Relaxed structures: amorphous Sb28Ge10Se57S5

A learned potential made each cell by melting and quenching, and DFT then relaxed it at 0 K.

A cell of the glass, with its volume free (10 Ge, 5 S, 28 Sb and 57 Se atoms), relaxed in r2SCAN+rVV10:
100
Lattice="14.5233 0 0 0 14.5233 0 0 0 14.5233" pbc="T T T"
Se 14.325 2.511 0.101
Sb 11.595 0.143 0.185
Se 0.834 6.072 0.324
Se 8.62 6.969 0.306
Ge 1.269 0.781 0.747
Sb 7.732 9.449 0.679
S 9.242 14.268 0.843
Se 10.203 3.474 0.871
Ge 8.514 1.846 1.211
Se 0.255 9.445 1.196
Se 3.494 11.582 1.303
Sb 5.937 5.228 1.435
Se 9.854 10.472 1.784
Se 3.94 3.468 1.985
Sb 0.368 4.21 2.031
Se 12.408 12.964 2.085
Se 12.615 5.603 2.243
Se 5.037 7.488 2.254
Sb 1.137 11.473 2.62
Ge 10.669 4.482 2.974
Se 1.436 0.807 3.103
Sb 4.033 0.365 3.224
Se 7.613 1.9 3.374
Sb 0.151 7.874 3.74
Se 9.279 6.094 3.92
Se 7.199 12.626 3.958
Sb 9.268 11.057 4.243
Ge 4.363 3.81 4.283
Se 12.355 8.983 4.342
Sb 5.453 10.73 4.296
Sb 12.754 14.328 4.306
Se 6.435 4.927 4.449
Se 1.848 9.707 4.464
Se 11.383 2.886 4.585
Se 7.651 8.956 4.641
Se 3.397 12.758 4.696
Ge 9.413 1.614 4.921
Se 2.741 5.316 5.119
Se 10.333 13.986 5.282
Se 4.333 1.713 5.428
Sb 11.58 6.748 5.395
Se 13.487 12.141 5.543
Se 14.421 6.299 5.983
Sb 4.79 6.595 6.052
Se 8.094 1.989 6.862
Se 5.217 10.734 6.869
Se 1.076 0.549 7.007
Sb 3.314 13.667 7.21
Sb 7.401 9.321 7.303
Sb 8.394 4.507 7.445
Se 10.276 7.733 7.45
Se 8.831 11.422 7.55
Ge 0.019 13.027 7.539
Se 5.408 4.669 7.711
Se 2.999 7.991 7.813
Sb 11.209 10.171 7.755
Se 1.888 11.654 8.029
Se 1.704 3.879 8.371
Se 11.012 4.22 8.389
Sb 0.662 7.042 8.358
Se 14.142 9.429 8.442
S 13.059 12.692 9.235
S 10.453 0.495 9.36
Sb 3.366 2.179 9.544
Sb 3.939 5.832 9.725
Sb 14.286 2.881 9.844
Ge 10.142 2.643 9.869
Se 7.799 3.353 9.871
Se 6.17 11.045 10.209
Se 6.029 7.297 10.332
Se 10.91 10.054 10.333
Sb 12.473 0.056 10.73
Se 5.916 0.281 10.815
Sb 13.105 8.664 10.776
Se 9.814 6.634 11.032
Sb 4.42 9.222 10.989
Se 1.437 1.368 11.135
S 4.436 3.7 11.112
Se 13.845 4.701 11.586
Se 2.168 7.097 11.741
Ge 5.378 12.676 11.678
S 3.163 12.32 11.909
Sb 8.487 4.718 12.149
Se 14.415 10.452 12.143
Se 10.498 2.952 12.194
Se 11.333 13.072 12.626
Sb 7.817 0.221 12.691
Sb 1.729 4.711 12.753
Se 8.853 10.073 12.898
Ge 9.817 7.948 13.028
Se 5.22 9.482 13.432
Se 4.727 5.627 13.647
Se 12.142 7.838 13.636
Se 6.512 12.746 13.768
Ge 2.823 12.968 14.009
Se 6.795 2.188 14.149
Sb 12.811 10.315 14.182
Se 0.467 13.27 14.248
Se 3.459 0.728 14.319
Sb 3.557 7.77 14.514

A cell of the glass, with its volume free (10 Ge, 5 S, 28 Sb and 57 Se atoms), relaxed in r2SCAN+rVV10:
100
Lattice="14.4812 0 0 0 14.4812 0 0 0 14.4812" pbc="T T T"
Sb 7.739 5.283 0.273
Se 8.459 9.557 0.388
Se 2.154 5.187 0.459
Se 8.61 1.698 0.959
Se 3.095 12.197 1.032
Se 5.565 4.101 1.1
Ge 8.853 11.79 1.054
Ge 6.278 1.816 1.194
Ge 1.461 7.259 1.336
Sb 12.975 8.97 1.259
Sb 5.237 10.828 1.721
Se 13.9 14.435 1.892
Se 6.938 12.82 1.972
Sb 0.564 3.693 2.066
Se 2.639 2.085 2.228
Se 10.835 12.14 2.31
Se 3.425 7.99 2.461
Ge 8.745 8.619 2.533
Se 7.564 6.6 2.667
Se 14.025 7.014 2.672
Sb 9.154 2.912 3.235
Se 5.578 0.977 3.333
Se 11.048 8.479 3.291
Sb 1.61 14.342 3.308
Se 0.544 10.7 3.51
Se 12.35 2.734 3.642
Ge 2.627 9.63 3.991
S 8.233 10.047 4.21
Ge 10.412 10.699 4.153
Se 4.496 11.071 4.225
S 1.157 4.712 4.268
Se 9.289 0.642 4.465
Se 5.061 4.655 4.49
Sb 11.892 0.44 4.841
Sb 6.756 2.609 4.939
Sb 2.654 2.929 5.069
Se 0.694 0.988 5.422
Se 12.801 6.83 5.792
Sb 9.581 6.751 5.905
Sb 14.306 9.793 5.94
Sb 12.523 3.758 6.074
Se 2.189 8.59 6.071
Se 11.422 11.411 6.061
Se 9.823 4.165 6.232
Se 7.095 7.376 6.344
Se 1.016 12.233 6.709
Sb 4.996 5.879 6.794
Se 4.534 0.848 6.877
Se 6.628 12.079 6.902
Se 11.849 1.442 7.274
Se 2.441 3.962 7.62
Ge 12.311 6.945 8.034
Se 6.278 4.1 8.199
Se 2.884 11.855 8.151
Ge 4.312 2.706 8.355
S 10.078 7.244 8.394
Sb 13.589 13.348 8.39
Se 8.077 0.857 8.476
Sb 7.965 10.612 8.612
Sb 5.87 13.863 8.639
Se 13.545 8.702 9.015
Se 12.582 4.784 9.094
Se 0.904 0.571 9.18
Sb 1.201 7.116 9.162
Se 6.108 8.81 9.243
Sb 9.98 4.636 9.338
Ge 1.834 13.025 10.008
Se 10.59 12.905 10.132
Se 4.041 1.626 10.426
Se 14.317 11.837 10.39
Sb 4.855 10.708 10.45
Se 2.359 8.98 10.554
Se 10.851 2.23 10.681
Se 4.154 5.595 10.656
Sb 8.869 0.325 10.834
Se 7.23 11.93 10.771
Sb 6.723 6.007 11.058
Se 0.656 5.905 11.388
Se 9.54 9.461 11.5
Se 9.972 5.862 11.71
Se 3.301 13.273 11.824
Sb 13.969 2.349 11.857
Se 7.152 3.562 12.017
Sb 11.882 8.393 12.124
Ge 10.515 11.525 12.128
Sb 2.794 7.089 12.367
Sb 4.644 3.033 12.639
Se 12.748 0.217 12.752
Se 4.679 9.91 12.949
Sb 10.491 3.593 12.974
S 12.441 10.75 12.96
Sb 2.383 11.186 13.245
Se 6.432 7.08 13.448
Se 1.468 1.912 13.51
Se 12.932 4.094 13.517
Se 9.406 13.037 13.593
Se 5.318 0.741 13.798
Sb 0.417 14.055 14.011
S 0.791 8.684 14.255
Se 11.457 7.309 14.438

A cell of the glass, with its volume free (10 Ge, 5 S, 28 Sb and 57 Se atoms), relaxed in r2SCAN+rVV10:
100
Lattice="14.4897 0 0 0 14.4897 0 0 0 14.4897" pbc="T T T"
Se 5.364 3.895 0.096
Sb 2.395 7.662 0.072
Se 4.126 11.969 0.128
Se 8.392 6.217 0.221
Se 11.45 10.053 0.25
Sb 2.817 3.677 0.642
Sb 6.34 12.637 0.987
Se 8.999 1.664 1.216
Sb 11.425 12.529 1.151
Se 5.901 0.661 1.314
Se 11.406 4.762 1.4
Ge 11.279 2.393 1.558
Se 2.789 5.868 1.944
Sb 6.745 7.388 1.905
Sb 13.925 9.106 1.897
Sb 3.463 14.434 1.969
Se 8.411 9.395 2.22
Se 13.791 12.912 2.194
Se 3.114 2.468 2.977
Se 1.739 8.637 3.195
Se 4.873 9.681 3.289
Sb 0.039 2.042 3.416
Se 13.027 7.101 3.477
Sb 6.985 11.148 3.501
Sb 2.77 11.253 3.482
Se 10.336 12.086 3.506
Se 11.791 1.698 3.725
Se 6.094 4.732 3.943
S 4.336 13.269 3.957
Sb 10.881 9.539 4.251
Sb 8.078 0.452 4.437
Se 9.721 6.419 4.705
Se 14.453 4.025 5.093
Se 0.913 0.293 5.184
S 8.891 2.658 5.19
Se 13.255 10.435 5.204
Se 5.726 1.109 5.343
Sb 0.046 8.131 5.293
Ge 6.76 3.201 5.608
Se 2.976 6.223 5.678
Ge 5.288 5.886 5.864
Sb 13.082 13.796 5.865
Se 2.274 10.805 6.023
Sb 2.291 3.755 6.234
Se 6.265 8.016 6.173
Ge 8.576 7.537 6.396
Se 9.319 9.822 6.414
Se 8.963 13.525 6.507
Se 5.758 11.573 6.679
Se 12.096 1.464 6.944
Sb 10.982 5.197 6.861
Sb 3.514 12.844 7.091
Se 12.422 7.368 7.379
Se 5.87 4.286 7.528
Ge 7.055 13.166 7.867
Se 9.03 6.155 8.289
Sb 12.471 10.722 8.335
Se 13.737 12.997 8.315
Se 1.441 4.565 8.522
Se 5.643 0.451 8.603
Sb 10.82 0.074 8.738
Se 9.095 2.073 9.005
Se 3.554 7.666 9.012
Sb 14.356 2.505 9.19
Se 1.976 0.606 9.324
Se 0.07 9.577 9.343
Se 12.209 4.406 9.453
Sb 5.055 9.794 9.479
Se 3.41 11.863 9.598
Sb 13.615 7.143 9.728
Se 7.713 12.313 9.987
Sb 9.8 9.008 10.341
Ge 10.728 2.889 10.483
Se 4.372 3.396 10.726
Se 11.14 11.259 10.681
Se 12.063 0.976 10.902
Sb 5.586 13.601 10.862
Ge 2.516 1.955 11.12
Se 6.383 6.343 11.24
Ge 4.187 7.36 11.277
Se 11.632 7.523 11.436
Se 0.524 3.079 11.697
Se 7.17 1.479 11.883
S 4.427 9.499 11.883
Se 2.53 6.135 12.439
Se 9.833 3.805 12.483
Se 8.533 9.441 12.552
Ge 5.168 2.443 12.761
Sb 13.263 10.281 12.781
Se 13.156 12.927 12.765
Se 3.439 0.795 13.019
Ge 7.229 7.531 13.115
Sb 9.226 0.609 13.356
Sb 12.239 4.291 13.487
Se 8.249 12.674 13.732
S 0.923 10.608 14.235
Se 12.784 1.845 14.297
Se 14.256 7.439 14.376
S 5.638 8.406 14.437
Sb 0.642 13.022 14.443

A cell of the glass, with its volume free (10 Ge, 5 S, 28 Sb and 57 Se atoms), relaxed in r2SCAN+rVV10:
100
Lattice="14.488 0 0 0 14.488 0 0 0 14.488" pbc="T T T"
Se 10.138 2.538 0.626
Se 11.653 10.19 0.849
Se 13.949 12.569 0.801
Sb 7.803 12.335 0.915
Sb 1.761 11.469 0.99
Ge 10.671 8.08 1.231
Se 0.792 9.002 1.192
Se 10.274 13.197 1.178
Se 2.906 4.037 1.411
Se 13.617 3.669 1.548
Se 8.307 8.087 1.622
Se 3.161 14.476 1.651
Se 6.953 4.541 1.994
Sb 11.194 4.512 2.024
Sb 6.345 1.969 2.095
Ge 10.105 0.818 2.212
Sb 0.994 5.502 2.399
Ge 13.296 9.399 2.408
Se 12.187 7.33 2.948
Sb 2.463 2.029 3.116
Se 3.496 7.333 3.142
Se 12.1 0.314 3.415
Se 2.189 11.356 3.57
Se 8.221 1.035 3.692
Ge 8.039 8.623 3.91
Se 6.241 10.179 3.904
S 13.16 10.905 4.058
Sb 3.891 13.237 4.15
Se 4.891 2.027 4.275
Sb 13.226 2.422 4.491
Se 11.063 3.867 4.55
Sb 9.717 11.843 4.726
Se 1.394 4.563 4.82
Sb 3.942 5.356 4.822
Se 7.256 6.551 4.82
Sb 2.775 8.718 5.234
Se 9.878 9.271 5.213
Se 0.306 7.761 5.274
Se 1.993 0.051 5.519
Ge 13.93 9.845 5.92
Ge 6.279 10.938 6.163
S 11.544 12.486 6.226
Sb 10.832 0.35 6.456
Se 4.24 11.907 6.622
Se 8.035 12.423 6.636
Sb 7.733 3.522 6.72
Se 13.138 1.348 6.883
Se 3.678 6.878 6.891
Ge 7.493 7.176 7.085
Se 0.934 11.199 7.184
Se 3.572 3.426 7.486
S 12.396 9.469 7.505
Sb 3.381 0.734 7.628
Se 9.786 7.142 7.644
Se 6.339 9.156 7.843
Se 10.028 3.398 7.933
Se 7.001 1.438 8.051
Se 6.705 5.362 8.435
Se 0.634 6.088 8.682
Sb 13.248 11.409 8.812
Se 10.523 14.248 9.025
Se 1.259 0.577 9.092
Ge 9.096 1.579 9.219
Sb 8.943 9.97 9.219
Sb 2.252 4.212 9.599
Sb 2.161 9.351 9.76
Sb 9.224 6.032 9.967
Se 12.772 3.402 10.089
Se 3.73 11.438 10.067
Se 11.865 7.311 10.186
Se 7.365 11.887 10.285
Ge 13.546 5.6 10.385
S 4.023 5.726 10.482
Se 5.283 0.259 10.849
Se 14.484 10.273 10.826
Se 8.119 8.152 10.936
Se 10.99 10.693 10.861
Sb 2.484 1.383 11.262
Sb 6.477 3.044 11.309
Se 8.867 1.919 11.503
Sb 5.363 10.204 11.651
Sb 9.358 12.528 11.957
Se 2.802 8.836 12.324
Se 14.253 6.164 12.601
Sb 12.528 8.228 12.585
Se 1.89 13.697 12.57
Sb 12.814 3.002 12.714
S 7.828 4.798 12.674
Sb 3.11 6.24 12.732
Se 12.714 0.418 12.754
Se 0.935 3.042 12.802
Sb 4.925 14.174 13.369
Se 4.92 3.057 13.461
Se 8.707 10.656 13.637
Se 10.675 6.761 13.763
Se 4.991 11.571 13.823
Se 7.571 14.344 13.796
Se 5.238 7.035 14.033
Ge 6.262 4.905 14.228
Sb 0.331 0.397 14.347

A cell of the glass, with its volume free (10 Ge, 5 S, 28 Sb and 57 Se atoms), relaxed in r2SCAN+rVV10:
100
Lattice="14.4568 0 0 0 14.4568 0 0 0 14.4568" pbc="T T T"
S 9.399 5.288 0.024
Sb 14.209 5.178 0.062
Sb 3.223 1.147 0.329
Se 6.75 10.19 0.416
Sb 12.96 9.084 0.516
Sb 4.368 9.211 0.551
Sb 8.23 3.204 0.991
Sb 0.94 11.974 0.987
Sb 6.168 12.625 1.253
Se 8.755 13.173 1.396
Se 12.546 6.729 1.491
Se 5.479 1.619 1.626
Se 6.001 6.634 1.816
Se 10.795 9.974 1.827
Se 10.923 2.285 1.917
Se 0.483 9.674 2.057
Sb 8.521 7.435 2.153
Se 12.705 13.108 2.536
Se 2.262 6.612 2.692
Se 2.26 2.581 2.838
Sb 0.622 4.679 2.838
Se 3.961 9.6 3.095
Se 2.004 13.096 3.161
Sb 4.668 3.203 3.543
Sb 11.322 4.646 3.512
Ge 11.624 11.257 3.639
Ge 5.616 8.009 3.736
Ge 8.238 13.21 3.675
Se 8.894 5.437 3.792
Se 6.075 12.334 3.873
Ge 14.406 13.737 4.113
Se 8.111 1.124 4.232
Sb 10.936 1.125 4.244
Se 7.72 8.903 4.23
Se 13.901 1.622 4.412
Se 12.592 6.78 5
Ge 2.503 6.942 5.046
Se 9.894 12.155 5.02
Se 13.005 10.224 5.149
Se 4.433 1.427 5.461
Se 4.81 6.701 5.567
Se 1.593 9.06 5.583
Se 10.915 3.288 5.695
Se 1.57 5.207 6.364
Se 14.222 13.068 6.385
Sb 6.766 0.907 6.633
Sb 11.372 8.452 6.704
Sb 13.643 1.07 7.03
Se 4.809 10.279 7.006
Sb 13.491 5.639 7.169
Se 7.259 3.356 7.325
Se 7.997 11.337 7.483
Ge 2.747 9.328 7.624
S 10.325 6.121 7.664
Se 10.28 0.156 7.848
Sb 4.721 3.544 7.952
Se 1.436 1.933 8.104
Se 13.516 8.049 8.165
Se 6.952 6.86 8.41
Sb 2.783 14.198 8.378
Se 2.772 7.219 8.794
Se 1.35 10.844 8.771
Se 11.678 3.267 9.042
Se 4.886 1.193 9.098
Sb 6.378 10.071 9.093
Se 11.663 10.806 9.183
Sb 9.515 12.442 9.266
Sb 9.294 6.901 9.676
Se 13.337 14.281 10.058
Se 5.174 12.185 10.195
Sb 10.979 1.055 10.257
Se 0.412 4.912 10.286
Ge 5.714 6.612 10.419
Se 4.774 4.465 10.509
Se 3.894 8.178 10.655
S 2.096 13.778 10.743
S 7.869 14.326 10.738
Ge 12.612 4.362 10.932
Se 8.991 4.523 10.863
Sb 2.507 11.36 11.076
Sb 14.437 7.338 11.201
Se 8.499 10.545 11.52
Sb 11.149 10.411 11.681
Se 11.983 6.511 11.771
Sb 0.547 1.912 11.891
Sb 6.789 2.043 11.955
Sb 6.886 12.688 12.179
Ge 13.36 13.129 12.16
Se 6.948 7.443 12.319
Se 14.387 11.031 12.254
Se 12.59 2.737 12.641
S 11.217 12.714 12.655
Se 4.842 0.447 12.755
Ge 7.922 5.338 12.818
Se 8.812 1.551 13.54
Se 2.241 3.242 13.502
Se 1.089 7.205 13.599
Se 14.444 0.127 13.728
Se 6.138 4.077 13.756
Se 3.358 11.636 14.409

A cell of the glass, with its volume free (10 Ge, 5 S, 28 Sb and 57 Se atoms), relaxed in r2SCAN+rVV10:
100
Lattice="14.5086 0 0 0 14.5086 0 0 0 14.5086" pbc="T T T"
Sb 5.158 0.987 0.016
Se 14.057 1.147 0.07
S 1.927 3.753 0.14
Se 12.034 4.551 0.134
Ge 10.32 2.874 0.151
Se 8.091 3.568 0.195
Se 3.036 7.414 0.64
Se 14.285 11.777 0.835
Se 8.974 7.278 0.934
Sb 6.648 8.498 0.87
Sb 12.512 13.822 1.221
Ge 13.013 2.826 1.479
Sb 0.864 5.499 1.567
Ge 7.969 5.362 1.808
Se 4.799 13.503 1.783
Se 5.606 5.461 1.875
Sb 1.618 14.112 1.929
Ge 8.873 11.18 2.014
Se 10.974 1.828 2.231
Se 11.163 10.472 2.289
Se 8.647 13.503 2.332
Se 0.135 8.636 2.853
Sb 2.672 8.245 3.117
Se 6.665 1.873 3.191
Se 14.26 3.685 3.223
Se 11.364 6.903 3.212
Se 2.591 1.711 3.287
Sb 14.233 11.263 3.409
Se 13.841 14.266 3.421
Ge 4.683 0.64 3.501
S 7.93 9.93 3.584
Se 2.295 11.975 3.644
Se 2.414 5.732 3.68
Se 8.48 4.904 4.071
Sb 5.977 4.191 4.205
Sb 10.324 9.042 4.336
Sb 8.552 13.136 4.93
Sb 13.086 6.634 5.144
Se 5.151 9.882 5.133
Se 11.053 12.539 5.363
Se 9.043 1.053 5.692
Se 4.787 14.311 5.693
Se 12.546 1.956 5.901
Sb 2.264 13.667 5.874
Se 12.778 9.068 6.226
Se 4.38 6.377 6.358
Ge 3.888 8.68 6.73
Se 1.55 8.873 6.657
S 11.357 5.824 6.766
Se 0.655 4.392 6.915
Sb 11.06 0.077 7.027
Sb 6.818 10.192 7.112
Se 8.038 7.87 7.202
Se 7.238 4.118 7.253
Se 3.379 12.186 7.622
Ge 6.365 6.243 7.705
Se 14.038 12.074 7.731
Ge 13.818 2.635 7.771
Sb 11.596 7.792 8.249
Se 1.043 1.086 8.37
Se 3.675 3.171 8.437
Sb 10.123 3.41 8.484
Sb 1.549 10.689 8.666
Se 4.942 9.414 8.768
Sb 2.169 5.256 8.877
Se 10.748 10.975 9.13
Se 8.91 1.226 9.396
Se 13.909 7.367 9.372
Ge 0.021 13.728 9.419
Se 12.521 3.059 9.668
Sb 5.869 3.661 9.741
S 5.652 6.15 9.826
Se 4.993 0.398 9.872
Se 7.607 12.459 9.916
Se 12.483 14.232 10.501
Se 9.471 4.752 10.604
Ge 12.008 11.953 10.926
Sb 8.947 10.468 10.979
Se 1.623 13.07 10.985
Se 0.955 4.266 11.053
Sb 2.86 1.122 11.2
Sb 12.903 6.071 11.412
Se 2.768 8.6 11.468
Sb 5.609 13.006 11.514
Sb 8.483 2.459 11.62
Se 13.783 10.581 11.619
Se 10.811 7.755 11.828
Sb 5.134 9.543 12.067
Se 4.626 3.329 12.283
Se 10.403 11.854 12.678
Se 10.602 1.457 12.819
Sb 2.796 5.107 12.791
Se 6.309 7.456 13.013
Se 7.111 14.374 13.166
Se 14.212 7.359 13.311
Sb 12.302 9.224 13.339
S 3.294 14.418 13.344
Sb 1.98 9.422 13.808
Se 4.267 10.715 14.23
Se 7.925 10.618 14.432
